Relaxed structures: P2/c Lu2WO6(001) on P3221 SiO2(10-10)

2 cells of Lu2WO6(001) on 3 of SiO2(10-10), with [010] along [0001]; the film is strained by +3.3% and −1.9% in the plane and −0.4% along its normal. The learned potential PET-MAD placed the film on the substrate, for up to three pairs of terminations. DFT then relaxed up to 6 Å on each side of the interface, with the rest of the substrate held and the rest of the film rigid, and the same atoms of each slab alone.

The interface (32 Lu, 186 O, 45 Si and 16 W atoms), relaxed in r2SCAN+rVV10:
279
Lattice="0 5.3827 0 -14.622 0 0 0 0 56" pbc="T T F"
O -13.638 3.945 7.154
O -8.764 3.945 7.154
O -3.89 3.945 7.154
O -11.87 0.761 7.393
O -6.996 0.761 7.393
O -2.122 0.761 7.393
Si -13.154 5.165 7.943
Si -8.28 5.165 7.943
Si -3.406 5.165 7.943
O -14.216 1.032 8.25
O -9.342 1.032 8.25
O -4.468 1.032 8.25
Si -10.784 1.584 8.161
Si -5.91 1.584 8.161
Si -1.036 1.584 8.161
O -11.064 2.802 9.105
O -6.19 2.802 9.105
O -1.316 2.802 9.105
O -12.652 4.863 9.508
O -7.778 4.863 9.508
O -2.904 4.863 9.508
Si -11.986 3.586 10.203
Si -7.112 3.586 10.203
Si -2.238 3.586 10.203
O -12.996 2.469 10.778
O -8.122 2.469 10.778
O -3.248 2.469 10.778
O -11.05 4.16 11.389
O -6.176 4.16 11.389
O -1.302 4.16 11.389
O -10.09 1.18 11.912
O -5.216 1.18 11.912
O -0.342 1.18 11.912
Si -13.493 1.802 12.157
Si -8.619 1.802 12.157
Si -3.745 1.802 12.157
Si -11.053 0 12.458
Si -6.179 0 12.458
Si -1.305 0 12.458
O -12.53 0.604 12.684
O -7.656 0.604 12.684
O -2.782 0.604 12.684
O -13.515 2.984 13.252
O -8.641 2.984 13.252
O -3.767 2.984 13.252
O -10.51 4.779 13.85
O -5.636 4.779 13.85
O -0.762 4.779 13.85
Si -14.449 3.588 14.419
Si -9.575 3.588 14.419
Si -4.701 3.588 14.419
O -10.51 2.398 14.987
O -5.636 2.398 14.987
O -0.762 2.398 14.987
O -13.515 4.193 15.585
O -8.641 4.193 15.585
O -3.767 4.193 15.585
O -12.53 1.19 16.153
O -7.656 1.19 16.153
O -2.782 1.19 16.153
Si -11.053 1.794 16.379
Si -6.179 1.794 16.379
Si -1.305 1.794 16.379
Si -13.49 0 16.679
Si -8.616 0 16.679
Si -3.742 0 16.679
O -10.093 0.604 16.905
O -5.219 0.604 16.905
O -0.345 0.604 16.905
O -11.078 2.984 17.473
O -6.204 2.984 17.473
O -1.33 2.984 17.473
O -12.947 4.779 18.071
O -8.073 4.779 18.071
O -3.199 4.779 18.071
Si -12.012 3.588 18.64
Si -7.138 3.588 18.64
Si -2.264 3.588 18.64
O -12.947 2.398 19.208
O -8.073 2.398 19.208
O -3.199 2.398 19.208
O -11.078 4.193 19.806
O -6.204 4.193 19.806
O -1.33 4.193 19.806
O -10.093 1.19 20.374
O -5.219 1.19 20.374
O -0.345 1.19 20.374
Si -13.49 1.794 20.6
Si -8.616 1.794 20.6
Si -3.742 1.794 20.6
Si -11.053 0 20.9
Si -6.179 0 20.9
Si -1.305 0 20.9
O -12.53 0.604 21.126
O -7.656 0.604 21.126
O -2.782 0.604 21.126
O -13.515 2.984 21.694
O -8.641 2.984 21.694
O -3.767 2.984 21.694
O -10.539 4.751 22.295
O -5.605 4.824 22.293
O -0.763 4.754 22.286
Si -9.605 3.549 22.834
Si -4.752 3.564 22.82
Si -14.41 3.623 22.921
O -5.806 2.413 23.243
O -10.471 2.265 23.293
O -0.69 2.503 23.687
O -3.805 4.043 24.036
O -8.683 4.1 24.028
O -13.508 4.348 24.059
O -2.591 0.945 24.614
O -7.694 1.004 24.556
O -12.464 1.308 24.602
Si -6.27 1.739 24.627
Si -10.948 1.823 24.767
O -5.22 0.614 25.036
Si -1.284 1.815 25.035
Si -3.776 5.326 25.018
Si -13.365 0.11 25.205
Si -8.665 5.241 25.169
O -10.096 0.582 25.39
O -0.172 0.77 25.629
O -6.342 2.924 25.735
O -10.718 3.175 25.652
O -1.736 2.924 26.149
O -3.635 4.748 26.533
O -12.62 4.824 26.503
O -8.223 4.46 26.552
Si -7.41 3.107 26.918
Si -11.632 3.569 26.951
O -4.12 2.158 27.135
Si -3.016 3.3 27.119
O -8.166 1.657 27.165
O -12.337 2.2 27.288
O -10.841 4.199 28.247
O -2.024 1.131 28.345
Lu -4.13 0.603 28.464
O -6.918 3.108 28.48
Lu -11.693 0.794 28.597
O -14.456 2.776 28.633
O -2.798 3.906 28.606
O -13.73 0.131 28.931
O -6.324 0.352 28.858
W -7.943 1.293 29.054
O -9.765 1.705 29.082
W -0.518 1.262 29.235
O -8.424 5.125 30.134
O -12.143 2.301 30.226
O -4.638 2.295 30.187
Lu -10.147 3.535 30.347
Lu -13.707 3.884 30.441
Lu -6.227 3.929 30.367
O -1.069 5.13 30.497
O -7.792 2.295 30.635
O -4.281 5.138 30.64
Lu -2.705 3.573 30.654
O -11.623 5.131 30.693
O -0.733 2.324 30.837
W -12.043 1.239 31.938
W -4.729 1.244 31.905
O -10.275 1.809 31.883
O -6.337 0.056 32.003
O -2.975 1.766 31.996
O -13.621 0.057 32.063
Lu -8.356 0.829 32.299
Lu -1.033 0.814 32.392
O -13.105 2.707 32.427
O -5.754 2.736 32.359
O -9.609 4.427 32.569
O -2.396 4.493 32.646
O -11.808 0.66 33.708
O -4.497 0.66 33.708
O -8.36 2.434 33.855
O -1.049 2.434 33.855
Lu -13.104 4.246 33.985
Lu -5.793 4.246 33.985
O -7.793 5.084 34.241
O -0.482 5.084 34.241
O -11.138 3.257 34.342
O -3.827 3.257 34.342
W -9.417 3.878 34.344
W -2.106 3.878 34.344
O -13.481 2.747 35.553
O -6.17 2.747 35.553
O -9.812 5.287 35.625
O -2.501 5.287 35.625
Lu -7.759 1.263 35.814
Lu -0.448 1.263 35.814
Lu -11.413 1.558 35.822
Lu -4.102 1.558 35.822
O -13.004 5.316 36.016
O -5.692 5.316 36.016
O -9.362 2.742 36.085
O -2.051 2.742 36.085
O -11.707 3.345 37.272
O -4.396 3.345 37.272
W -13.456 3.857 37.279
W -6.145 3.857 37.279
O -7.722 5.059 37.386
O -0.411 5.059 37.386
Lu -9.746 4.25 37.652
Lu -2.435 4.25 37.652
O -14.539 2.411 37.765
O -7.228 2.411 37.765
O -11.014 0.708 37.922
O -3.703 0.708 37.922
O -13.219 4.392 39.053
O -5.908 4.392 39.053
O -9.699 2.696 39.211
O -2.388 2.696 39.211
Lu -14.49 0.853 39.327
Lu -7.179 0.853 39.327
O -9.204 0.049 39.595
O -1.893 0.049 39.595
W -10.78 1.246 39.696
W -3.469 1.246 39.696
O -12.529 1.752 39.705
O -5.218 1.752 39.705
O -7.563 2.363 40.889
O -0.252 2.363 40.889
O -11.234 5.167 40.961
O -3.923 5.167 40.961
Lu -12.827 3.547 41.154
Lu -5.516 3.547 41.154
Lu -9.168 3.839 41.162
Lu -1.857 3.839 41.162
O -14.424 5.197 41.348
O -7.113 5.197 41.348
O -10.758 2.357 41.419
O -3.447 2.357 41.419
W -7.508 1.225 42.632
W -0.198 1.225 42.632
O -13.098 1.847 42.635
O -5.787 1.847 42.635
O -9.135 0.021 42.733
O -1.824 0.021 42.733
Lu -11.136 0.856 42.989
Lu -3.825 0.856 42.989
O -8.565 2.669 43.114
O -1.254 2.669 43.114
O -12.438 4.449 43.27
O -5.127 4.449 43.27
O -14.593 0.643 44.367
O -7.282 0.643 44.367
O -11.096 2.398 44.623
O -3.785 2.398 44.623
Lu -8.594 4.277 44.678
Lu -1.283 4.277 44.678
O -13.952 3.314 45.045
O -6.641 3.314 45.045
W -12.193 3.844 45.023
W -4.882 3.844 45.023
O -10.617 5.055 44.972
O -3.306 5.055 44.972
O -12.627 5.324 46.259
O -5.316 5.324 46.259
O -8.916 2.788 46.37
O -1.605 2.788 46.37
Lu -14.184 1.507 46.54
Lu -6.873 1.507 46.54
Lu -10.639 1.242 46.694
Lu -3.328 1.242 46.694
O -8.614 5.359 46.693
O -1.303 5.359 46.693
O -12.21 2.866 46.797
O -4.899 2.866 46.797
W -9.149 3.859 47.94
W -1.838 3.859 47.94
Lu -12.792 4.519 48.302
Lu -5.481 4.519 48.302
O -10.601 5 48.313
O -3.29 5 48.313
O -13.542 0.988 48.422
O -6.231 0.988 48.422
O -10.039 2.445 48.568
O -2.728 2.445 48.568
O -7.592 3.822 48.788
O -0.281 3.822 48.788

The strained slab of P2/c Lu2WO6(001) alone (32 Lu, 96 O and 16 W atoms), relaxed in r2SCAN+rVV10:
144
Lattice="0 5.3827 0 -14.622 0 0 0 0 34.56" pbc="T T F"
O -7.733 3.531 7.078
O -0.422 3.532 7.078
O -10.178 2.16 7.271
O -2.867 2.161 7.272
O -13.715 0.694 7.394
O -6.404 0.693 7.394
Lu -12.949 4.255 7.505
Lu -5.638 4.255 7.504
O -10.772 4.728 7.538
O -3.461 4.728 7.538
W -9.309 3.588 7.898
W -1.998 3.588 7.897
O -12.376 2.59 8.986
O -5.065 2.589 8.986
Lu -10.801 0.974 9.113
Lu -3.49 0.974 9.113
O -8.768 5.103 9.127
O -1.457 5.102 9.127
Lu -14.347 1.236 9.259
Lu -7.036 1.236 9.259
O -9.101 2.533 9.469
O -1.79 2.533 9.469
O -12.791 5.072 9.526
O -5.48 5.072 9.526
O -14.125 3.062 10.716
O -6.814 3.062 10.716
W -12.352 3.579 10.747
W -5.041 3.579 10.747
O -10.776 4.774 10.81
O -3.465 4.775 10.81
Lu -8.746 4.021 11.119
Lu -1.435 4.021 11.119
O -11.288 2.098 11.155
O -3.977 2.098 11.155
O -7.436 0.376 11.402
O -0.125 0.376 11.402
O -12.594 4.175 12.502
O -5.283 4.175 12.502
O -8.731 2.401 12.649
O -1.419 2.401 12.649
Lu -11.298 0.589 12.779
Lu -3.987 0.589 12.779
O -9.298 5.134 13.034
O -1.987 5.134 13.034
W -7.674 0.957 13.138
W -0.363 0.957 13.138
O -13.264 1.578 13.135
O -5.953 1.578 13.135
O -10.921 2.088 14.346
O -3.61 2.088 14.346
O -14.59 4.93 14.419
O -7.279 4.93 14.419
Lu -12.989 3.276 14.616
Lu -5.678 3.276 14.616
Lu -9.332 3.572 14.607
Lu -2.021 3.572 14.607
O -11.398 4.902 14.81
O -4.087 4.902 14.81
O -7.729 2.093 14.879
O -0.418 2.093 14.879
W -10.946 0.978 16.073
W -3.635 0.978 16.073
O -12.695 1.489 16.065
O -5.384 1.489 16.065
O -9.369 5.159 16.18
O -2.058 5.159 16.18
Lu -7.345 0.584 16.445
Lu -0.034 0.584 16.445
O -9.863 2.424 16.558
O -2.552 2.424 16.558
O -13.388 4.127 16.715
O -6.077 4.127 16.715
O -11.183 0.443 17.846
O -3.872 0.443 17.846
O -7.392 2.139 18.005
O -0.081 2.139 18.005
Lu -9.912 3.982 18.121
Lu -2.601 3.982 18.121
O -7.887 4.786 18.389
O -0.576 4.786 18.389
O -11.873 3.083 18.499
O -4.562 3.083 18.499
W -13.622 3.588 18.49
W -6.311 3.588 18.49
O -9.528 2.472 19.683
O -2.217 2.472 19.683
O -13.168 5.051 19.754
O -5.857 5.051 19.754
Lu -11.575 1.288 19.947
Lu -4.264 1.288 19.947
Lu -7.923 0.996 19.956
Lu -0.612 0.996 19.956
O -9.978 5.02 20.141
O -2.667 5.02 20.141
O -13.644 2.478 20.213
O -6.333 2.478 20.213
O -11.304 2.988 21.428
O -3.993 2.988 21.428
W -9.582 3.61 21.425
W -2.271 3.61 21.425
O -7.956 4.814 21.527
O -0.645 4.814 21.527
Lu -13.266 3.978 21.782
Lu -5.955 3.978 21.782
O -8.526 2.165 21.907
O -1.215 2.165 21.907
O -11.964 0.386 22.064
O -4.653 0.386 22.064
O -9.809 4.191 23.161
O -2.498 4.191 23.161
O -13.306 2.437 23.417
O -5.995 2.437 23.417
Lu -8.497 0.558 23.472
Lu -1.186 0.558 23.472
W -12.209 0.99 23.817
W -4.898 0.99 23.817
O -10.45 1.52 23.839
O -3.139 1.52 23.839
O -13.785 5.162 23.766
O -6.474 5.162 23.766
O -11.775 4.894 25.053
O -4.464 4.894 25.053
O -8.175 2.047 25.163
O -0.864 2.047 25.163
Lu -10.218 3.328 25.334
Lu -2.907 3.328 25.334
Lu -13.763 3.593 25.488
Lu -6.452 3.593 25.488
O -8.477 4.858 25.487
O -1.166 4.858 25.487
O -12.192 1.969 25.591
O -4.881 1.969 25.591
W -7.942 0.976 26.734
W -0.63 0.976 26.734
Lu -11.61 0.316 27.096
Lu -4.298 0.316 27.096
O -13.801 5.218 27.106
O -6.489 5.218 27.106
O -10.86 3.847 27.216
O -3.549 3.847 27.216
O -14.363 2.39 27.361
O -7.052 2.39 27.361
O -9.499 1.013 27.581
O -2.188 1.013 27.581

The interface (32 Lu, 186 O, 45 Si and 16 W atoms), relaxed in r2SCAN+rVV10:
279
Lattice="0 5.3827 0 -14.622 0 0 0 0 57.6" pbc="T T F"
O -10.149 4.505 6.906
O -5.275 4.505 6.906
O -0.401 4.505 6.906
Si -9.779 3.753 8.157
Si -4.905 3.753 8.157
Si -0.031 3.753 8.157
O -10.487 2.419 8.699
O -5.613 2.419 8.699
O -0.739 2.419 8.699
O -13.547 4.196 9.253
O -8.673 4.196 9.253
O -3.799 4.196 9.253
O -12.494 1.178 9.843
O -7.62 1.178 9.843
O -2.746 1.178 9.843
Si -11.027 1.794 10.088
Si -6.153 1.794 10.088
Si -1.279 1.794 10.088
Si -13.462 5.38 10.364
Si -8.588 5.38 10.364
Si -3.714 5.38 10.364
O -10.067 0.599 10.595
O -5.193 0.599 10.595
O -0.319 0.599 10.595
O -11.06 2.972 11.191
O -6.186 2.972 11.191
O -1.312 2.972 11.191
O -12.926 4.76 11.748
O -8.052 4.76 11.748
O -3.178 4.76 11.748
Si -12.003 3.579 12.351
Si -7.129 3.579 12.351
Si -2.255 3.579 12.351
O -12.946 2.396 12.915
O -8.072 2.396 12.915
O -3.198 2.396 12.915
O -11.078 4.193 13.516
O -6.204 4.193 13.516
O -1.33 4.193 13.516
O -10.093 1.19 14.084
O -5.219 1.19 14.084
O -0.345 1.19 14.084
Si -13.49 1.794 14.31
Si -8.616 1.794 14.31
Si -3.742 1.794 14.31
Si -11.053 0 14.61
Si -6.179 0 14.61
Si -1.305 0 14.61
O -12.53 0.604 14.836
O -7.656 0.604 14.836
O -2.782 0.604 14.836
O -13.515 2.984 15.404
O -8.641 2.984 15.404
O -3.767 2.984 15.404
O -10.51 4.779 16.002
O -5.636 4.779 16.002
O -0.762 4.779 16.002
Si -14.449 3.588 16.571
Si -9.575 3.588 16.571
Si -4.701 3.588 16.571
O -10.51 2.398 17.139
O -5.636 2.398 17.139
O -0.762 2.398 17.139
O -13.515 4.193 17.737
O -8.641 4.193 17.737
O -3.767 4.193 17.737
O -12.53 1.19 18.305
O -7.656 1.19 18.305
O -2.782 1.19 18.305
Si -11.053 1.794 18.531
Si -6.179 1.794 18.531
Si -1.305 1.794 18.531
Si -13.49 0 18.831
Si -8.616 0 18.831
Si -3.742 0 18.831
O -10.093 0.604 19.057
O -5.219 0.604 19.057
O -0.345 0.604 19.057
O -11.078 2.984 19.625
O -6.204 2.984 19.625
O -1.33 2.984 19.625
O -12.947 4.779 20.223
O -8.073 4.779 20.223
O -3.199 4.779 20.223
Si -12.012 3.588 20.792
Si -7.138 3.588 20.792
Si -2.264 3.588 20.792
O -12.947 2.398 21.36
O -8.073 2.398 21.36
O -3.199 2.398 21.36
O -11.078 4.193 21.958
O -6.204 4.193 21.958
O -1.33 4.193 21.958
O -10.093 1.19 22.526
O -5.219 1.19 22.526
O -0.345 1.19 22.526
Si -13.49 1.794 22.752
Si -8.616 1.794 22.752
Si -3.742 1.794 22.752
Si -1.316 0.006 23.041
Si -6.178 0.003 23.05
Si -11.046 5.376 23.068
O -12.525 0.611 23.292
O -7.655 0.599 23.278
O -2.794 0.599 23.261
O -13.522 3.022 23.791
O -8.617 2.984 23.846
O -3.779 2.955 23.907
O -0.851 4.742 24.435
O -5.599 4.815 24.449
O -10.495 4.749 24.452
Si -14.523 3.539 24.937
Si -9.584 3.533 25.023
Si -4.754 3.573 25.042
O -0.797 2.258 25.378
O -10.537 2.282 25.45
O -5.8 2.398 25.466
O -13.604 4.178 26.084
O -8.607 4.111 26.2
O -4 4.061 26.398
O -2.825 0.968 26.639
O -12.541 1.093 26.838
O -7.752 1.187 26.822
Si -1.414 1.764 26.796
Si -11.035 1.724 26.906
Si -6.283 1.815 26.872
Si -13.606 5.322 27.213
Si -8.648 5.297 27.322
O -10.168 0.441 27.401
Si -3.856 5.359 27.378
O -5.316 0.681 27.473
O -0.4 0.673 27.47
O -1.647 3.036 27.71
O -10.752 2.93 27.898
O -6.207 3.074 27.971
O -13.425 4.382 28.552
O -8.271 4.802 28.821
O -3.506 5.063 28.972
Lu -9.679 3.379 29.546
O -12.39 1.712 29.558
Lu -2.341 3.307 29.57
O -4.397 2.376 29.665
O -7.727 2.191 29.814
W -6.103 3.019 29.822
O -0.316 2.635 30.033
W -13.164 3.257 29.993
O -11.518 4.149 30.288
O -6.11 4.578 30.786
Lu -4.109 0.57 31.099
O -9.903 1.943 31.2
O -2.491 1.911 31.289
O -13.698 4.743 31.325
Lu -11.641 0.617 31.391
O -2.246 4.545 31.448
Lu -7.994 0.852 31.501
O -5.942 1.928 31.506
Lu -0.455 1.041 31.574
O -9.34 4.538 31.602
O -13.161 2.132 31.828
O -8.128 2.612 32.911
W -9.892 3.211 32.893
W -2.615 3.244 32.878
O -4.208 4.549 32.902
O -0.864 2.723 32.966
O -11.454 4.455 33.005
Lu -6.101 3.484 33.224
Lu -13.504 3.661 33.256
O -10.973 1.777 33.382
O -3.845 1.936 33.352
O -7.42 5.342 33.502
O -0.27 0.02 33.554
O -9.684 3.809 34.64
O -2.373 3.809 34.64
O -13.547 2.035 34.787
O -6.236 2.035 34.787
Lu -10.979 0.223 34.917
Lu -3.668 0.223 34.917
O -12.979 4.768 35.172
O -5.668 4.768 35.172
W -14.603 0.591 35.276
W -7.292 0.591 35.276
O -9.013 1.212 35.273
O -1.702 1.212 35.273
O -11.356 1.722 36.485
O -4.045 1.722 36.485
O -7.688 4.564 36.557
O -0.377 4.564 36.557
Lu -12.946 3.207 36.745
Lu -5.635 3.207 36.745
Lu -9.288 2.911 36.754
Lu -1.977 2.911 36.754
O -10.879 4.536 36.948
O -3.568 4.536 36.948
O -14.548 1.727 37.017
O -7.237 1.727 37.017
W -11.331 0.613 38.211
W -4.02 0.613 38.211
O -9.582 1.124 38.203
O -2.271 1.124 38.203
O -12.909 4.793 38.318
O -5.598 4.793 38.318
Lu -7.622 0.219 38.584
Lu -0.311 0.219 38.584
O -12.414 2.058 38.696
O -5.103 2.058 38.696
O -8.89 3.761 38.853
O -1.579 3.761 38.853
O -11.095 0.077 39.985
O -3.784 0.077 39.985
O -7.574 1.773 40.143
O -0.263 1.773 40.143
Lu -12.365 3.616 40.259
Lu -5.054 3.616 40.259
O -14.39 4.421 40.527
O -7.079 4.421 40.527
O -10.405 2.717 40.637
O -3.094 2.717 40.637
W -8.655 3.223 40.628
W -1.344 3.223 40.628
O -12.75 2.107 41.821
O -5.439 2.107 41.821
O -9.109 4.685 41.893
O -1.798 4.685 41.893
Lu -14.355 0.63 42.094
Lu -7.044 0.63 42.094
Lu -10.702 0.922 42.086
Lu -3.391 0.922 42.086
O -12.299 4.655 42.279
O -4.988 4.655 42.279
O -8.633 2.113 42.351
O -1.322 2.113 42.351
O -10.974 2.623 43.566
O -3.663 2.623 43.566
W -12.695 3.244 43.563
W -5.384 3.244 43.563
O -14.321 4.448 43.665
O -7.01 4.448 43.665
Lu -9.011 3.613 43.921
Lu -1.7 3.613 43.921
O -13.751 1.8 44.046
O -6.44 1.8 44.046
O -10.313 0.021 44.202
O -3.002 0.021 44.202
O -12.473 3.865 45.303
O -5.162 3.865 45.303
O -8.922 1.964 45.442
O -1.611 1.964 45.442
Lu -13.829 0.301 45.68
Lu -6.518 0.301 45.68
W -10.077 0.627 45.922
W -2.766 0.627 45.922
O -11.806 1.225 45.896
O -4.495 1.225 45.896
O -8.515 4.725 45.913
O -1.204 4.725 45.913
O -14.082 1.838 47.201
O -6.771 1.838 47.201
Lu -12.165 2.907 47.346
Lu -4.854 2.907 47.346
O -10.548 4.826 47.41
O -3.237 4.826 47.41
O -10.085 2.024 47.591
O -2.774 2.024 47.591
Lu -8.312 3.285 47.616
Lu -1.001 3.285 47.616
O -13.594 4.608 47.766
O -6.283 4.608 47.766
Lu -10.123 0.703 49.146
Lu -2.812 0.703 49.146
O -12.291 1.435 49.075
O -4.98 1.435 49.075
O -8.438 4.796 49.098
O -1.127 4.796 49.098
W -14.063 0.558 49.157
W -6.752 0.558 49.157
O -8.085 1.834 49.495
O -0.774 1.834 49.495
O -13.594 5.25 50.646
O -6.283 5.25 50.646

The strained slab of P2/c Lu2WO6(001) alone (32 Lu, 96 O and 16 W atoms), relaxed in r2SCAN+rVV10:
144
Lattice="0 5.3827 0 -14.622 0 0 0 0 35.84" pbc="T T F"
O -13.66 3.947 6.729
O -6.349 3.947 6.729
O -11.89 2.007 7.914
O -4.579 2.007 7.914
Lu -9.877 3.142 8.225
Lu -2.567 3.142 8.225
W -13.229 3.285 8.243
W -5.918 3.285 8.243
O -7.695 2.425 8.325
O -0.384 2.425 8.325
O -11.54 4.418 8.331
O -4.229 4.418 8.331
O -13.707 4.642 9.611
O -6.396 4.641 9.611
Lu -11.674 0.577 9.766
Lu -4.363 0.577 9.766
O -9.886 1.812 9.758
O -2.575 1.812 9.758
O -9.419 4.394 9.94
O -2.108 4.394 9.94
Lu -7.815 0.959 10.025
Lu -0.504 0.959 10.025
O -13.216 2.017 10.171
O -5.905 2.017 10.171
W -9.902 3.205 11.417
W -2.591 3.205 11.417
O -11.466 4.484 11.435
O -4.155 4.484 11.435
O -8.162 2.623 11.453
O -0.851 2.623 11.453
Lu -13.476 3.56 11.672
Lu -6.165 3.56 11.672
O -11.045 1.844 11.893
O -3.734 1.844 11.893
O -7.513 5.357 12.028
O -0.202 5.357 12.028
O -9.676 3.815 13.137
O -2.365 3.815 13.137
O -13.539 2.041 13.284
O -6.228 2.041 13.284
Lu -10.971 0.229 13.413
Lu -3.66 0.229 13.413
O -12.971 4.774 13.669
O -5.66 4.774 13.669
W -14.595 0.597 13.772
W -7.284 0.597 13.772
O -9.005 1.218 13.77
O -1.694 1.218 13.77
O -11.348 1.728 14.981
O -4.037 1.728 14.981
O -7.68 4.57 15.054
O -0.368 4.57 15.054
Lu -12.938 3.212 15.242
Lu -5.627 3.212 15.242
Lu -9.28 2.916 15.25
Lu -1.969 2.916 15.25
O -10.871 4.542 15.444
O -3.56 4.542 15.444
O -14.54 1.733 15.514
O -7.229 1.733 15.514
W -11.323 0.618 16.708
W -4.012 0.618 16.708
O -9.574 1.129 16.7
O -2.263 1.129 16.7
O -12.901 4.798 16.814
O -5.59 4.798 16.814
Lu -7.614 0.224 17.08
Lu -0.303 0.224 17.08
O -12.406 2.064 17.193
O -5.095 2.064 17.193
O -8.882 3.767 17.35
O -1.571 3.767 17.35
O -11.087 0.082 18.481
O -3.776 0.082 18.481
O -7.566 1.779 18.639
O -0.255 1.779 18.639
Lu -12.357 3.622 18.755
Lu -5.046 3.622 18.755
O -14.382 4.426 19.023
O -7.071 4.426 19.023
O -10.397 2.722 19.134
O -3.086 2.722 19.134
W -8.647 3.228 19.125
W -1.336 3.228 19.125
O -12.742 2.112 20.317
O -5.431 2.112 20.317
O -9.101 4.69 20.389
O -1.79 4.69 20.389
Lu -14.347 0.635 20.59
Lu -7.036 0.635 20.59
Lu -10.694 0.928 20.582
Lu -3.383 0.928 20.582
O -8.625 2.118 20.848
O -1.314 2.118 20.848
O -12.291 4.66 20.776
O -4.98 4.66 20.776
O -10.966 2.628 22.063
O -3.655 2.628 22.063
W -12.687 3.249 22.06
W -5.376 3.249 22.06
O -14.313 4.454 22.162
O -7.002 4.454 22.162
Lu -9.003 3.618 22.417
Lu -1.692 3.618 22.417
O -13.743 1.805 22.542
O -6.432 1.805 22.542
O -10.305 0.026 22.698
O -2.994 0.026 22.698
O -12.465 3.871 23.8
O -5.154 3.871 23.8
O -8.914 1.97 23.938
O -1.603 1.97 23.938
Lu -13.821 0.306 24.176
Lu -6.51 0.306 24.176
W -10.069 0.633 24.419
W -2.758 0.633 24.419
O -11.798 1.23 24.393
O -4.487 1.23 24.393
O -8.507 4.731 24.41
O -1.196 4.731 24.41
O -14.074 1.844 25.698
O -6.763 1.844 25.698
Lu -12.157 2.913 25.842
Lu -4.846 2.913 25.842
O -10.54 4.831 25.906
O -3.229 4.831 25.906
O -10.077 2.03 26.088
O -2.766 2.03 26.088
Lu -8.304 3.291 26.113
Lu -0.993 3.291 26.113
O -13.586 4.614 26.263
O -6.275 4.614 26.263
Lu -10.115 0.708 27.643
Lu -2.804 0.708 27.643
O -12.283 1.441 27.571
O -4.972 1.441 27.571
O -8.43 4.801 27.594
O -1.119 4.801 27.594
W -14.055 0.564 27.653
W -6.744 0.564 27.653
O -8.077 1.839 27.991
O -0.766 1.839 27.991
O -13.586 5.256 29.142
O -6.275 5.256 29.142
